Relaxed crystal structures

PbO2 (Pbcn), relaxed in PBE:
{"group": "Pbcn", "cell": {"a": 5.102, "b": 6.068, "c": 5.57}, "sites": [["Pb", "4c", 0, 0.1764, 0.25], ["O", "8d", 0.2338, 0.0961, 0.5717]]}

PbO2 (Pa-3), relaxed in PBE:
{"group": "Pa-3", "cell": {"a": 5.452}, "sites": [["Pb", "4a", 0, 0, 0], ["O", "8c", 0.3358, 0.3358, 0.3358]]}

PbTiO3 (Pm-3m), relaxed in PBE:
{"group": "Pm-3m", "cell": {"a": 3.967}, "sites": [["Pb", "1a", 0, 0, 0], ["Ti", "1b", 0.5, 0.5, 0.5], ["O", "3c", 0, 0.5, 0.5]]}

PbTiO3 (Fd-3m), relaxed in PBE:
{"group": "Fd-3m", "origin": 2, "cell": {"a": 10.345}, "sites": [["Pb", "16d", 0.5, 0.5, 0.5], ["Ti", "16c", 0, 0, 0], ["O", "48f", 0.3218, 0.125, 0.125]]}

PbTiO3 (Fd-3m), no spin, relaxed in PBE:
{"group": "Fd-3m", "origin": 2, "cell": {"a": 10.345}, "sites": [["Pb", "16c", 0, 0, 0], ["Ti", "16d", 0.5, 0.5, 0.5], ["O", "48f", 0.4282, 0.125, 0.125]]}

PbTaO3 (Fd-3m), relaxed in PBE:
{"group": "Fd-3m", "origin": 2, "cell": {"a": 10.702}, "sites": [["Pb", "16d", 0.5, 0.5, 0.5], ["Ta", "16c", 0, 0, 0], ["O", "48f", 0.3114, 0.125, 0.125]]}

PbVO3 (Pm-3m), relaxed in PBE:
{"group": "Pm-3m", "cell": {"a": 3.896}, "sites": [["Pb", "1a", 0, 0, 0], ["V", "1b", 0.5, 0.5, 0.5], ["O", "3c", 0, 0.5, 0.5]]}

PbHfO3 (R-3c), relaxed in PBE:
{"group": "R-3c", "cell": {"a": 5.876, "c": 14.313}, "sites": [["Pb", "6a", 0, 0, 0.25], ["Hf", "6b", 0, 0, 0], ["O", "18e", 0.56, 0, 0.25]]}

PbHfO3 (Imma), relaxed in PBE:
{"group": "Imma", "cell": {"a": 5.875, "b": 8.237, "c": 5.895}, "sites": [["Pb", "4e", 0, 0.25, 0.515], ["Hf", "4a", 0, 0, 0], ["O", "4e", 0, 0.25, 0.0699], ["O", "8g", 0.25, -0.0405, 0.25]]}

PbMnO3 (P63/mmc), relaxed in PBE:
{"group": "P6_3/mmc", "cell": {"a": 5.548, "c": 9.182}, "sites": [["Pb", "2a", 0, 0, 0], ["Pb", "2c", "1/3", "2/3", 0.25], ["Mn", "4f", "1/3", "2/3", 0.6129], ["O", "6g", 0.5, 0, 0], ["O", "6h", 0.816, 0.632, 0.25]]}
